Relaxed structures from a DFT study of these cases:
- Al on Ga's site near the interface of amorphous SiO2 on amorphous InGaZnO4 (model 2)
- Al on Ga's site with added H near the interface of amorphous SiO2 on amorphous InGaZnO4 (model 2)

They can include metastable forms and reference structures, such as a clean host or a free molecule. Learned potentials proposed many of the starting structures, and made any amorphous part.

A periodic cell (AlGa19HIn20O150Si35Zn20, charge +1), relaxed in r2SCAN:
246
Lattice="11 0 0 0 11 0 0 0 26.7144" pbc="T T T"
In 8.407 5.787 0.077
In 0.006 9.045 0.055
Zn 9.037 1.174 0.232
O 6.998 1.458 0.165
O 3.539 9.062 0.155
O 7.261 3.958 0.537
Zn 10.747 3.528 0.61
O 6.72 6.909 0.741
Zn 5.893 0.164 0.941
O 6.805 9.483 0.908
O 9.756 10.559 0.99
Ga 2.557 10.529 1.1
Zn 2.675 7.572 1.234
O 9.752 7.825 1.296
Zn 2.378 2.564 1.721
O 3.964 6.249 1.697
O 4.24 0.067 1.79
O 9.563 2.426 1.802
O 1.459 9.185 1.816
O 1.039 4.091 2.019
O 9.089 5.346 2.095
O 1.635 0.862 2.157
Zn 10.723 6.57 2.344
In 8.507 9.242 2.254
Zn 10.582 0.738 2.436
In 7.909 3.46 2.579
In 5.73 6.679 2.585
O 3.513 3.324 3.021
O 1.493 6.846 2.965
In 2.841 5.255 3.188
O 6.618 2.035 3.38
O 7.474 7.665 3.454
Ga 4.572 10.288 3.458
O 8.956 10.834 3.534
O 6.762 5.091 3.644
Ga 1.645 8.607 3.635
O 3.553 8.774 3.718
In 0.064 3.613 3.784
Ga 8.502 6.01 3.827
O 6.368 10.214 3.781
Zn 4.835 2.411 4.037
Zn 1.927 0.837 4.236
O 0.177 1.649 4.271
Ga 7.395 0.682 4.392
O 9.159 4.084 4.41
O 4.443 6.27 4.421
O 10.068 6.764 4.433
O 3.861 0.647 4.489
O 0.935 10.026 4.622
O 1.542 4.646 5.106
Zn 6.885 8.701 5.115
Zn 10.095 0.112 5.152
Ga 5.746 5.175 5.323
Ga 3.733 7.731 5.454
O 4.592 3.661 5.643
O 1.811 7.798 5.562
O 8.618 1.351 5.657
O 5.026 9.036 5.996
Ga 2.772 3.619 6.142
In 0.268 6.35 6.1
O 6.655 6.766 6.127
O 8.303 9.602 6.098
O 6.139 1.021 6.277
O 2.392 1.799 6.327
In 9.027 3.252 6.408
O 7.07 4.268 6.401
In 4.282 0.111 6.512
Ga 1.105 9.489 6.462
O 10.981 10.965 6.934
O 3.981 6.676 7.037
O 9.582 5.317 7.128
Zn 6.092 2.775 7.222
Zn 7.815 0.411 7.274
Ga 7.763 5.833 7.307
O 2.688 9.927 7.294
Ga 0.894 1.469 7.425
O 10.861 2.987 7.45
O 10.881 8.325 7.441
Zn 5.567 7.763 7.497
Ga 9.07 8.875 7.559
O 2.781 4.089 7.923
O 7.986 2.293 8.159
O 1.099 6.121 8.209
O 8.232 7.432 8.338
Ga 2.993 5.921 8.353
O 4.446 0.638 8.637
Zn -0.001 4.531 8.612
O 8.357 10.149 8.773
Zn 3.337 2.469 8.878
O 5.376 3.247 8.992
O 1.685 1.375 9.099
O 7.162 5.31 9.055
O 5.389 8.7 9.098
Ga 0.657 7.818 9.219
In 3.563 9.733 9.179
O 2.578 7.813 9.604
Ga 8.672 2.728 9.789
O 4.21 5.766 9.791
Ga 8.706 6.21 9.801
Al 5.689 4.771 9.861
O 0.459 9.583 10.014
Zn 9.788 10.591 10.032
O 9.523 4.418 10.117
In 5.582 1.52 10.235
O 9.992 1.508 10.151
O 10.319 7.089 10.251
In 7.048 9.021 10.258
Ga 0.716 1.945 10.528
O 3.71 2.388 10.892
O 1.1 3.741 10.873
O 7.451 2.199 11.112
Ga 3.663 7.059 11.13
O 7.827 7.157 11.149
H 3.357 0.559 11.183
O 3.361 10.569 11.184
O 6.087 10.718 11.164
O 8.708 9.748 11.541
O 5.952 4.75 11.616
Ga 2.821 3.792 11.652
In 1.393 9.984 11.796
Zn 10.612 4.65 11.875
O 5.202 7.883 11.959
O 0.948 1.039 12.113
O 3.007 5.604 12.208
In 9.601 7.921 12.25
O 2.608 8.209 12.307
In 7.522 0.355 12.493
Zn 6.95 3.428 12.632
In 6.654 6.41 12.735
O 10.728 6.266 12.844
In 4.238 9.482 13.046
Zn 1.419 6.941 13.2
O 2.636 3.337 13.426
O 0.215 9.027 13.359
O 6.159 1.915 13.475
O 8.076 4.763 13.51
O 10.333 3.469 13.588
O 8.958 0.714 13.829
O 8.119 7.582 13.815
In 0.919 2.098 13.885
O 2.396 10.395 13.864
O 5.647 10.538 14.099
In 3.46 5.02 14.258
O 5.275 6.16 14.384
Si 1.063 9.804 14.546
Si 9.171 4.123 14.557
Si 5.6 1.049 14.731
O 0.129 0.05 15.022
O 2.148 6.437 15.086
Si 9.478 10.987 15.143
O 4.118 1.497 15.215
Si 8.119 8.108 15.345
O 8.91 9.501 15.334
O 8.301 3.051 15.415
O 3.981 8.206 15.469
O 1.617 2.466 15.725
O 9.85 5.047 15.725
Si 5.269 7.204 15.658
O 6.54 8.156 15.753
O 1.366 8.835 15.789
O 6.575 1.193 16.025
Si 2.499 7.719 16.04
Si 3.143 2.391 16.134
O 3.873 3.957 16.151
O 9.154 0.8 16.487
Si 7.968 1.89 16.484
O 8.799 7.231 16.495
O 5.033 6.225 16.918
Si 9.386 5.848 17.066
Si 4.63 4.741 17.424
O 2.636 7.525 17.614
O 3.159 1.929 17.664
O 5.919 3.923 17.851
O 8.247 5.066 17.903
O 7.955 2.435 17.997
O 10.553 6.202 18.126
O 0.747 0.775 18.406
Si 7.397 3.847 18.523
O 3.619 4.835 18.649
Si 2.014 1.763 18.791
Si 2.602 7.924 19.192
O 1.399 3.183 19.253
O 9.862 9.778 19.259
O 3.014 9.459 19.456
Si 10.858 0.046 19.569
Si 10.859 6.559 19.69
O 1.138 7.54 19.724
O 2.891 1.082 19.973
O 3.652 7.039 20.02
O 7.369 3.875 20.128
Si 3.793 5.446 20.154
O 9.94 1.137 20.362
O 9.7 7.43 20.431
O 0.13 5.155 20.471
Si 2.568 10.602 20.53
Si 9.293 8.991 20.61
O 0.971 10.49 20.622
Si 1.253 3.992 20.65
O 5.256 5.227 20.721
O 2.649 4.735 21.032
O 7.702 9.049 20.975
Si 6.496 4.449 21.374
Si 9.403 0.592 21.803
O 0.973 2.874 21.784
O 9.83 9.979 21.84
O 7.78 0.543 21.898
O 3.2 10.488 21.983
O 7.347 5.48 22.247
Si 7.246 10.018 22.229
O 5.879 3.247 22.253
O 5.655 9.884 22.322
O 10.046 1.516 22.956
Si 4.407 10.618 23.025
Si 0.466 2.273 23.187
O 4.88 1.112 23.398
O 9.626 4.995 23.402
O 8.819 7.411 23.365
Si 8.264 5.886 23.515
Si 5.317 2.64 23.621
O 7.847 9.739 23.719
O 1.397 1.231 24.034
O 3.966 3.381 24.191
O 0.482 3.491 24.236
O 0.946 6.021 24.288
Si 8.879 8.672 24.382
O 3.893 9.925 24.381
Si 10.784 4.906 24.5
O 6.471 2.829 24.758
O 3.222 7.36 24.817
O 10.318 9.178 24.836
O 7.556 5.639 24.917
Si 2.061 6.386 25.402
Si 4.01 8.67 25.377
O 5.592 8.332 25.453
Si 1.221 1.28 25.659
Si 3.477 3.539 25.722
O 8.175 8.183 25.795
O 2.76 4.971 25.927
O 10.241 4.922 26.052
O 10.803 1.846 26.207
O 2.398 2.373 26.264
O 1.544 10.819 26.266
Si 6.382 2.918 26.378
Si 6.749 8.254 26.545
O 1.308 7.158 26.609
O 4.775 3.194 26.68

A periodic cell (AlGa19HIn20O150Si35Zn20, charge +1), relaxed in HSE06:
246
Lattice="11 0 0 0 11 0 0 0 26.7144" pbc="T T T"
In 8.345 5.69 0.038
O 6.953 1.411 0.139
In 0 9.047 0.066
O 3.541 9.075 0.126
Zn 9.012 1.158 0.202
O 7.229 3.901 0.532
Zn 10.718 3.517 0.618
O 6.729 6.869 0.736
Zn 5.861 0.088 0.891
O 6.813 9.435 0.911
O 9.746 10.563 0.982
Ga 2.55 10.539 1.092
Zn 2.688 7.588 1.22
O 9.794 7.871 1.352
Zn 2.353 2.591 1.722
O 3.979 6.276 1.715
O 4.232 0.043 1.793
O 9.511 2.407 1.765
O 1.475 9.19 1.811
O 0.991 4.092 2.039
O 1.632 0.875 2.144
O 9.053 5.343 2.065
Zn 10.731 6.544 2.326
In 8.519 9.245 2.253
Zn 10.563 0.762 2.416
In 7.905 3.45 2.587
In 5.747 6.67 2.586
O 3.492 3.352 3.02
O 1.502 6.848 2.964
In 2.856 5.282 3.191
O 6.611 2.058 3.41
O 7.469 7.666 3.451
Ga 4.558 10.295 3.47
O 8.943 10.828 3.536
Ga 1.643 8.609 3.631
O 6.764 5.096 3.654
O 3.539 8.786 3.733
In 0.081 3.632 3.832
Ga 8.498 6.009 3.8
O 6.349 10.227 3.798
Zn 4.811 2.426 4.047
Zn 1.911 0.818 4.207
O 0.175 1.661 4.254
Ga 7.391 0.685 4.38
O 9.155 4.061 4.392
O 4.442 6.279 4.423
O 10.073 6.716 4.42
O 3.84 0.65 4.504
O 0.928 10.022 4.621
Zn 10.096 0.133 5.149
O 1.532 4.666 5.115
Zn 6.879 8.703 5.114
Ga 5.74 5.181 5.33
Ga 3.717 7.731 5.456
O 4.577 3.688 5.638
O 1.795 7.811 5.567
O 8.597 1.342 5.661
O 5.013 9.034 5.985
In 0.253 6.37 6.101
O 6.636 6.753 6.142
O 8.282 9.589 6.129
Ga 2.771 3.667 6.154
O 6.116 1.023 6.31
O 2.395 1.854 6.37
In 8.985 3.247 6.394
O 7.045 4.253 6.424
In 4.291 0.079 6.508
Ga 1.105 9.503 6.47
O 0.002 10.991 6.922
O 3.957 6.695 7.041
O 9.546 5.317 7.107
Zn 7.797 0.384 7.273
Zn 6.088 2.766 7.281
Ga 7.737 5.822 7.321
O 2.688 9.938 7.314
Ga 0.879 1.507 7.418
O 10.807 2.991 7.438
Zn 5.54 7.772 7.496
O 10.866 8.351 7.453
Ga 9.046 8.861 7.588
O 2.8 4.136 7.931
O 7.958 2.28 8.17
O 1.057 6.118 8.168
Ga 2.964 5.976 8.378
O 8.215 7.409 8.352
O 4.425 0.676 8.612
Zn 10.926 4.558 8.575
Zn 3.337 2.449 8.767
O 8.341 10.127 8.802
O 1.653 1.475 9.107
O 5.326 3.207 9.09
O 7.13 5.297 9.066
O 5.398 8.769 9.065
Ga 0.635 7.817 9.226
In 3.54 9.741 9.207
O 2.557 7.746 9.563
Ga 8.627 2.707 9.803
O 4.2 5.756 9.812
Ga 8.684 6.196 9.813
Al 5.672 4.764 9.896
O 9.479 4.398 10.128
O 0.445 9.563 10.062
Zn 9.774 10.565 10.062
In 5.555 1.407 10.222
O 9.951 1.498 10.192
O 10.303 7.065 10.239
In 7.017 8.966 10.296
Ga 0.656 1.995 10.527
O 1.06 3.791 10.877
O 3.68 2.42 11.01
O 7.391 2.15 11.102
Ga 3.679 7.078 11.132
O 3.402 10.586 11.091
O 7.843 7.137 11.173
O 6.072 10.669 11.234
H 3.24 1.623 11.366
O 5.954 4.754 11.642
O 8.675 9.729 11.559
Ga 2.707 3.914 11.705
In 1.504 10.065 11.757
Zn 10.56 4.688 11.901
O 5.266 7.885 11.877
O 1.019 1.13 12.101
O 3.043 5.645 12.24
In 9.618 7.939 12.251
O 2.672 8.232 12.286
In 7.523 0.34 12.524
Zn 6.929 3.412 12.639
O 10.761 6.313 12.832
In 6.655 6.416 12.757
In 4.334 9.639 12.764
Zn 1.427 7.061 13.223
O 0.286 9.053 13.317
O 6.174 1.892 13.493
O 2.607 3.401 13.452
O 8.071 4.732 13.533
O 10.329 3.465 13.598
O 8.962 0.678 13.842
O 8.137 7.566 13.824
O 2.436 10.453 13.805
In 0.919 2.114 13.909
O 5.642 10.525 14.087
In 3.455 5.072 14.299
O 5.269 6.206 14.396
Si 1.127 9.846 14.499
Si 9.163 4.093 14.576
Si 5.61 1.018 14.742
O 0.155 0.066 14.986
O 2.163 6.5 15.082
Si 9.511 10.957 15.144
O 4.146 1.512 15.226
O 8.976 9.46 15.333
O 8.313 3.006 15.426
Si 8.153 8.086 15.356
O 4.021 8.226 15.586
O 1.644 2.459 15.731
O 9.849 5.008 15.744
Si 5.292 7.225 15.694
O 6.584 8.15 15.781
O 1.427 8.903 15.763
O 6.595 1.14 16.029
Si 3.165 2.395 16.143
Si 2.523 7.764 16.057
O 3.879 3.966 16.156
O 9.172 0.759 16.49
Si 7.982 1.842 16.489
O 8.827 7.2 16.5
O 5.082 6.207 16.93
Si 9.396 5.817 17.081
Si 4.657 4.733 17.427
O 2.574 7.508 17.626
O 3.177 1.931 17.671
O 5.932 3.887 17.835
O 8.256 5.032 17.91
O 7.963 2.398 17.998
O 10.556 6.173 18.144
O 0.767 0.773 18.412
Si 7.402 3.811 18.516
O 3.652 4.827 18.653
Si 2.036 1.756 18.797
Si 2.59 7.91 19.196
O 1.423 3.172 19.265
O 9.885 9.773 19.251
O 3.006 9.444 19.445
Si 10.875 0.042 19.567
Si 10.863 6.543 19.701
O 1.141 7.519 19.756
O 2.914 1.063 19.968
O 3.659 7.036 20.009
O 7.355 3.844 20.119
Si 3.806 5.447 20.152
O 9.949 1.128 20.351
O 9.705 7.426 20.425
O 0.136 5.14 20.48
Si 2.578 10.587 20.521
Si 9.308 8.988 20.595
O 0.983 10.493 20.625
Si 1.269 3.989 20.654
O 5.264 5.235 20.729
O 2.66 4.74 21.027
O 7.72 9.049 20.957
Si 6.499 4.44 21.362
Si 9.416 0.585 21.79
O 0.992 2.878 21.791
O 9.841 9.975 21.826
O 7.798 0.533 21.896
O 3.218 10.45 21.966
O 7.369 5.467 22.215
Si 7.271 10.008 22.217
O 5.879 3.25 22.253
O 5.682 9.881 22.306
O 10.056 1.514 22.938
Si 4.426 10.602 23
Si 0.468 2.274 23.183
O 4.869 1.106 23.359
O 9.623 4.985 23.403
O 8.821 7.392 23.365
Si 8.262 5.871 23.494
Si 5.305 2.627 23.604
O 7.865 9.719 23.708
O 1.391 1.233 24.033
O 3.955 3.364 24.176
O 0.47 3.486 24.235
O 0.937 6.011 24.295
Si 8.883 8.648 24.383
O 3.934 9.911 24.362
Si 10.776 4.899 24.501
O 6.449 2.799 24.751
O 3.217 7.361 24.797
O 7.527 5.614 24.879
O 10.314 9.151 24.852
Si 2.063 6.387 25.391
Si 4.018 8.659 25.361
O 5.592 8.298 25.467
Si 1.21 1.29 25.655
Si 3.465 3.535 25.701
O 8.177 8.15 25.789
O 2.776 4.977 25.906
O 10.217 4.912 26.046
O 10.792 1.844 26.198
O 2.375 2.392 26.255
O 1.542 10.834 26.264
Si 6.348 2.87 26.367
Si 6.759 8.213 26.544
O 1.321 7.157 26.601
O 4.751 3.173 26.663

A periodic cell (AlGa19HIn20O150Si35Zn20, charge +1), relaxed in HSE06:
246
Lattice="11 0 0 0 11 0 0 0 26.7144" pbc="T T T"
In 8.359 5.697 0.034
O 6.966 1.413 0.137
In 0.022 9.049 0.055
O 3.557 9.077 0.123
Zn 9.025 1.157 0.197
O 7.243 3.905 0.525
Zn 10.729 3.519 0.614
O 6.743 6.876 0.728
Zn 5.876 0.091 0.894
O 6.832 9.44 0.906
O 9.767 10.56 0.968
Ga 2.567 10.544 1.093
Zn 2.707 7.59 1.218
O 9.817 7.865 1.338
Zn 2.363 2.6 1.724
O 3.999 6.282 1.72
O 4.249 0.043 1.796
O 9.519 2.405 1.754
O 1.494 9.193 1.809
O 0.999 4.097 2.035
O 1.65 0.881 2.143
O 9.068 5.347 2.057
In 8.544 9.238 2.239
Zn 10.756 6.539 2.314
Zn 10.585 0.766 2.404
In 7.924 3.46 2.579
In 5.768 6.684 2.584
O 3.505 3.359 3.022
O 1.524 6.851 2.96
In 2.883 5.292 3.206
O 6.626 2.062 3.393
O 7.491 7.675 3.447
Ga 4.574 10.306 3.481
O 8.969 10.83 3.512
O 6.783 5.106 3.647
Ga 1.663 8.612 3.628
O 3.558 8.795 3.742
In 0.107 3.637 3.836
Ga 8.52 6.016 3.793
O 6.367 10.232 3.798
Zn 4.83 2.432 4.042
Zn 1.925 0.827 4.216
O 0.182 1.662 4.245
Ga 7.427 0.686 4.335
O 9.176 4.068 4.383
O 4.463 6.296 4.429
O 10.097 6.721 4.409
O 3.861 0.663 4.505
O 0.945 10.025 4.616
Zn 10.102 0.133 5.143
O 1.558 4.666 5.122
Zn 6.889 8.714 5.118
Ga 5.763 5.194 5.324
Ga 3.739 7.75 5.465
O 8.595 1.351 5.637
O 4.596 3.699 5.632
O 1.813 7.812 5.563
O 5.029 9.052 6.008
In 0.277 6.376 6.096
O 6.651 6.772 6.141
O 8.316 9.604 6.097
Ga 2.791 3.642 6.158
O 6.108 1.043 6.347
O 2.398 1.831 6.342
In 9.01 3.253 6.383
O 7.079 4.279 6.405
In 4.274 0.131 6.536
Ga 1.12 9.509 6.461
O 0.006 10.991 6.913
O 9.581 5.336 7.094
O 3.963 6.706 7.051
Zn 7.799 0.414 7.259
Zn 6.107 2.796 7.255
Ga 7.768 5.843 7.309
O 2.699 9.934 7.31
Ga 0.891 1.503 7.419
O 10.845 3.008 7.406
O 10.893 8.351 7.445
Zn 5.555 7.774 7.506
Ga 9.081 8.882 7.555
O 2.799 4.112 7.932
O 8.011 2.312 8.152
O 1.09 6.136 8.208
O 8.247 7.438 8.329
Ga 2.985 5.94 8.366
Zn 10.941 4.563 8.563
O 4.411 0.648 8.675
O 8.373 10.154 8.764
Zn 3.317 2.484 8.902
O 5.383 3.262 9.021
O 1.647 1.426 9.104
O 7.145 5.344 9.057
O 5.4 8.716 9.113
Ga 0.65 7.834 9.229
In 3.574 9.73 9.194
O 2.57 7.821 9.621
Ga 8.663 2.741 9.791
O 4.201 5.783 9.807
Ga 8.686 6.24 9.81
Al 5.682 4.793 9.875
O 0.464 9.594 10.035
Zn 9.795 10.604 10.034
O 9.508 4.44 10.102
O 9.975 1.524 10.186
In 7.068 9.062 10.236
In 5.56 1.54 10.251
O 10.298 7.12 10.251
Ga 0.7 1.951 10.557
O 3.705 2.408 10.91
O 1.084 3.73 10.937
O 7.438 2.224 11.111
O 7.801 7.192 11.15
O 6.121 10.75 11.132
H 3.364 0.525 11.209
Ga 3.638 7.054 11.155
O 3.361 10.543 11.207
O 8.706 9.76 11.537
O 5.959 4.776 11.624
Ga 2.805 3.789 11.686
In 1.388 9.983 11.815
Zn 10.588 4.653 11.884
O 5.153 7.872 12.01
O 0.948 1.036 12.136
O 2.998 5.596 12.231
In 9.575 7.936 12.253
O 2.57 8.199 12.323
In 7.525 0.376 12.476
Zn 6.933 3.437 12.644
In 6.632 6.432 12.737
O 10.693 6.283 12.83
In 4.192 9.443 13.102
Zn 1.383 6.937 13.222
O 0.194 9.03 13.363
O 6.162 1.898 13.474
O 2.634 3.345 13.461
O 8.062 4.749 13.545
O 10.318 3.453 13.602
O 8.094 7.584 13.819
O 8.916 0.661 13.859
In 0.917 2.111 13.895
O 2.37 10.379 13.883
O 5.6 10.533 14.092
In 3.454 5.027 14.275
O 5.269 6.148 14.4
Si 9.158 4.098 14.575
Si 1.034 9.794 14.557
Si 5.587 1.036 14.723
O 0.102 0.032 15.041
O 2.138 6.432 15.091
O 4.117 1.512 15.211
Si 9.456 10.951 15.167
O 8.305 3.019 15.435
Si 8.101 8.084 15.356
O 8.917 9.458 15.37
O 3.969 8.193 15.464
O 1.615 2.439 15.733
O 9.851 5.016 15.739
Si 5.258 7.193 15.668
O 6.524 8.148 15.764
O 1.351 8.819 15.791
O 6.56 1.169 16.017
Si 2.488 7.712 16.04
Si 3.14 2.388 16.137
O 3.853 3.96 16.164
O 9.124 0.76 16.508
Si 7.948 1.856 16.49
O 8.759 7.179 16.492
O 5.014 6.223 16.927
Si 9.381 5.817 17.072
Si 4.624 4.736 17.43
O 2.636 7.516 17.61
O 3.167 1.923 17.664
O 5.922 3.925 17.829
O 8.266 5.023 17.921
O 7.92 2.399 18.003
O 10.547 6.202 18.119
O 0.764 0.775 18.411
Si 7.386 3.82 18.519
O 3.636 4.827 18.668
Si 2.031 1.757 18.796
Si 2.606 7.917 19.183
O 9.881 9.78 19.248
O 1.423 3.176 19.262
O 3.018 9.452 19.433
Si 10.876 0.043 19.567
Si 10.865 6.556 19.678
O 1.146 7.529 19.71
O 2.91 1.069 19.968
O 3.657 7.041 20.015
O 7.339 3.851 20.12
Si 3.798 5.452 20.166
O 9.957 1.133 20.355
O 9.716 7.434 20.419
O 0.137 5.152 20.453
Si 2.583 10.588 20.515
Si 1.262 3.995 20.649
Si 9.311 8.993 20.593
O 0.988 10.484 20.615
O 5.254 5.242 20.746
O 2.649 4.747 21.038
O 7.724 9.05 20.958
Si 6.495 4.446 21.369
Si 9.42 0.589 21.792
O 0.978 2.887 21.785
O 9.846 9.979 21.823
O 7.802 0.536 21.893
O 3.225 10.45 21.958
O 7.375 5.471 22.214
Si 7.277 10.011 22.218
O 5.883 3.252 22.255
O 5.688 9.881 22.307
O 10.059 1.514 22.944
Si 4.43 10.603 22.997
Si 0.471 2.278 23.183
O 4.873 1.107 23.357
O 9.637 4.995 23.398
O 8.828 7.399 23.356
Si 8.273 5.877 23.49
Si 5.311 2.627 23.606
O 7.876 9.726 23.707
O 1.4 1.239 24.027
O 3.964 3.365 24.177
O 0.479 3.49 24.233
O 0.953 6.014 24.293
Si 8.896 8.653 24.377
O 3.935 9.911 24.357
Si 10.788 4.906 24.498
O 6.457 2.797 24.749
O 3.236 7.359 24.796
O 10.331 9.152 24.841
O 7.54 5.619 24.875
Si 2.079 6.388 25.389
Si 4.031 8.662 25.358
O 5.609 8.31 25.459
Si 1.223 1.292 25.651
Si 3.477 3.537 25.704
O 8.193 8.155 25.784
O 2.789 4.979 25.908
O 10.23 4.918 26.043
O 10.805 1.845 26.193
O 2.387 2.394 26.253
O 1.559 10.836 26.26
Si 6.36 2.872 26.366
Si 6.774 8.22 26.538
O 1.339 7.161 26.598
O 4.764 3.175 26.664

A periodic cell (Ga20HIn20O150Si35Zn20, charge +1), relaxed in r2SCAN:
246
Lattice="11 0 0 0 11 0 0 0 26.7144" pbc="T T T"
In 10.969 8.987 0.046
In 8.372 5.736 0.074
Zn 8.96 1.157 0.179
O 6.929 1.41 0.165
O 3.517 9.061 0.164
O 7.256 3.898 0.544
Zn 10.68 3.502 0.67
O 6.713 6.883 0.736
O 6.735 9.447 0.92
O 9.647 10.501 0.883
Zn 5.818 0.123 0.961
Ga 2.513 10.506 1.12
Zn 2.676 7.553 1.245
O 9.748 7.803 1.328
Zn 2.315 2.568 1.712
O 3.978 6.236 1.702
O 4.156 0.09 1.834
O 9.536 2.335 1.827
O 1.411 9.188 1.829
O 0.968 4.052 2.078
O 9.081 5.311 2.076
O 1.471 0.885 2.209
In 8.469 9.226 2.239
Zn 10.49 0.612 2.309
Zn 10.742 6.506 2.317
In 7.931 3.437 2.61
In 5.744 6.68 2.588
O 1.518 6.824 2.925
O 3.481 3.306 2.989
In 2.881 5.258 3.227
O 6.597 2.059 3.414
O 7.488 7.671 3.45
Ga 4.567 10.296 3.507
O 9.006 10.85 3.492
O 6.803 5.1 3.645
Ga 1.615 8.566 3.642
O 3.526 8.791 3.716
Ga 8.534 6.007 3.812
O 6.385 10.252 3.751
In 0.165 3.564 3.917
Zn 4.796 2.424 4.039
Zn 1.894 0.72 4.143
O 9.215 4.033 4.394
O 4.48 6.302 4.417
O 10.111 6.726 4.407
O 3.812 0.651 4.526
Ga 7.361 0.73 4.46
O 0.876 10.002 4.595
O 0.509 1.816 4.925
O 1.628 4.705 5.133
Zn 6.912 8.715 5.103
Zn 9.989 10.88 5.211
Ga 5.794 5.191 5.316
O 1.806 7.803 5.539
Ga 3.741 7.759 5.454
O 4.622 3.719 5.592
O 8.685 1.341 5.653
O 5.066 9.06 5.948
O 8.423 9.56 6.024
In 0.252 6.357 6.146
O 6.688 6.769 6.116
O 6.199 1 6.244
Ga 2.87 3.755 6.215
In 9.066 3.286 6.423
O 7.084 4.257 6.395
In 4.307 0.131 6.548
Ga 1.128 9.485 6.465
O 2.686 1.925 6.666
Ga 0.849 1.617 6.926
O 0.037 10.972 6.932
O 3.98 6.728 7.032
O 9.569 5.348 7.103
Zn 7.877 0.463 7.327
Zn 6.173 2.748 7.267
Ga 7.77 5.824 7.32
O 2.72 9.886 7.287
O 10.879 8.346 7.428
O 10.913 3.082 7.459
Zn 5.607 7.76 7.466
Ga 9.061 8.858 7.572
O 2.795 4.218 7.985
O 8.061 2.328 8.129
O 1.063 6.161 8.207
Ga 2.982 6.053 8.401
O 8.215 7.431 8.354
O 4.442 0.591 8.628
Zn 3.324 2.431 8.702
O 8.377 10.162 8.743
Zn 0.143 4.505 8.757
O 1.456 1.307 9.023
O 5.391 3.092 8.99
O 5.477 8.719 9.041
H 1.337 0.335 9.062
O 7.22 5.253 9.057
Ga 0.662 7.875 9.209
In 3.626 9.663 9.188
O 2.572 7.769 9.568
Ga 8.564 2.767 9.824
O 4.223 5.834 9.808
Ga 8.738 6.211 9.814
Ga 5.668 4.68 9.895
O 0.562 9.713 9.925
Zn 9.802 10.596 10.021
O 9.495 4.431 10.167
O 10.318 7.191 10.241
O 9.87 1.534 10.254
In 7.035 8.957 10.333
In 5.253 1.385 10.437
Ga 0.604 2.001 10.541
O 3.539 2.562 10.706
O 1.009 3.809 10.744
O 7.305 2.198 11.091
O 3.482 10.556 11.064
Ga 3.713 7.077 11.169
O 7.875 7.12 11.184
O 6.088 10.652 11.299
O 8.726 9.751 11.507
Ga 2.726 3.889 11.588
O 5.879 4.738 11.739
In 1.564 10.089 11.738
Zn 10.539 4.656 11.93
O 5.307 7.887 11.884
O 0.91 1.089 12.082
O 2.964 5.65 12.2
In 9.641 7.95 12.271
O 2.696 8.241 12.304
In 7.624 0.432 12.425
Zn 6.906 3.404 12.687
O 10.769 6.292 12.833
In 6.683 6.405 12.772
In 4.381 9.646 12.788
Zn 1.462 7 13.169
O 0.28 9.082 13.259
O 2.602 3.369 13.354
O 6.158 1.845 13.476
O 8.093 4.735 13.51
O 10.351 3.462 13.605
O 8.993 0.728 13.831
O 8.159 7.571 13.831
O 2.424 10.487 13.795
In 0.956 2.076 13.883
In 3.459 5.022 14.236
O 5.614 10.477 14.19
O 5.265 6.187 14.391
Si 1.117 9.84 14.469
Si 9.179 4.1 14.572
Si 5.606 0.994 14.757
O 0.16 0.057 14.998
O 2.167 6.45 15.061
Si 9.513 10.985 15.136
O 4.141 1.517 15.228
O 8.945 9.498 15.319
O 8.297 3.03 15.415
Si 8.149 8.106 15.359
O 4.003 8.211 15.57
O 1.643 2.498 15.711
O 9.842 5.027 15.746
Si 5.279 7.215 15.685
O 1.402 8.859 15.708
O 6.577 8.134 15.775
O 6.593 1.165 16.043
Si 2.504 7.728 16.026
Si 3.161 2.402 16.14
O 3.884 3.967 16.142
O 9.182 0.792 16.485
Si 7.983 1.867 16.49
O 8.849 7.242 16.51
O 5.076 6.213 16.94
Si 9.384 5.838 17.082
Si 4.644 4.735 17.42
O 2.536 7.504 17.609
O 3.154 1.939 17.671
O 5.912 3.883 17.854
O 8.221 5.07 17.906
O 7.979 2.429 18
O 10.545 6.164 18.16
O 0.741 0.773 18.409
Si 7.392 3.832 18.521
O 3.622 4.816 18.64
Si 2.01 1.76 18.794
Si 2.566 7.908 19.179
O 1.389 3.173 19.268
O 9.854 9.771 19.261
O 2.98 9.445 19.442
Si 10.848 0.043 19.567
Si 10.845 6.54 19.717
O 1.123 7.52 19.768
O 2.886 1.068 19.973
O 3.644 7.033 19.987
O 7.352 3.853 20.13
Si 3.787 5.442 20.137
O 9.926 1.132 20.361
O 9.681 7.42 20.443
O 0.114 5.139 20.51
Si 2.553 10.587 20.522
Si 9.281 8.984 20.609
O 0.955 10.493 20.629
Si 1.251 3.985 20.663
O 5.247 5.229 20.719
O 2.646 4.736 21.027
O 7.69 9.047 20.975
Si 6.475 4.433 21.368
Si 9.392 0.585 21.801
O 0.988 2.865 21.802
O 9.816 9.972 21.842
O 7.769 0.54 21.906
O 3.188 10.456 21.975
Si 7.238 10.013 22.23
O 5.842 3.244 22.261
O 7.333 5.452 22.25
O 5.648 9.875 22.338
O 10.04 1.507 22.956
Si 4.387 10.602 23.023
Si 0.46 2.259 23.193
O 4.843 1.103 23.392
O 9.598 4.966 23.433
O 8.786 7.387 23.37
Si 8.237 5.861 23.521
Si 5.282 2.627 23.624
O 7.843 9.731 23.721
O 1.377 1.214 24.057
O 3.929 3.36 24.208
O 0.471 3.471 24.251
O 0.911 6.004 24.313
Si 8.862 8.651 24.379
O 3.873 9.916 24.387
Si 10.76 4.878 24.523
O 6.433 2.808 24.768
O 3.184 7.355 24.828
O 10.317 9.125 24.82
O 7.518 5.624 24.922
Si 2.033 6.372 25.415
Si 3.982 8.66 25.382
O 5.56 8.299 25.455
Si 1.179 1.281 25.676
Si 3.448 3.529 25.738
O 8.154 8.188 25.801
O 2.737 4.963 25.944
O 10.22 4.885 26.078
O 10.754 1.834 26.219
O 2.355 2.372 26.298
O 1.507 10.829 26.308
Si 6.343 2.885 26.388
Si 6.723 8.23 26.54
O 1.29 7.14 26.632
O 4.743 3.182 26.696
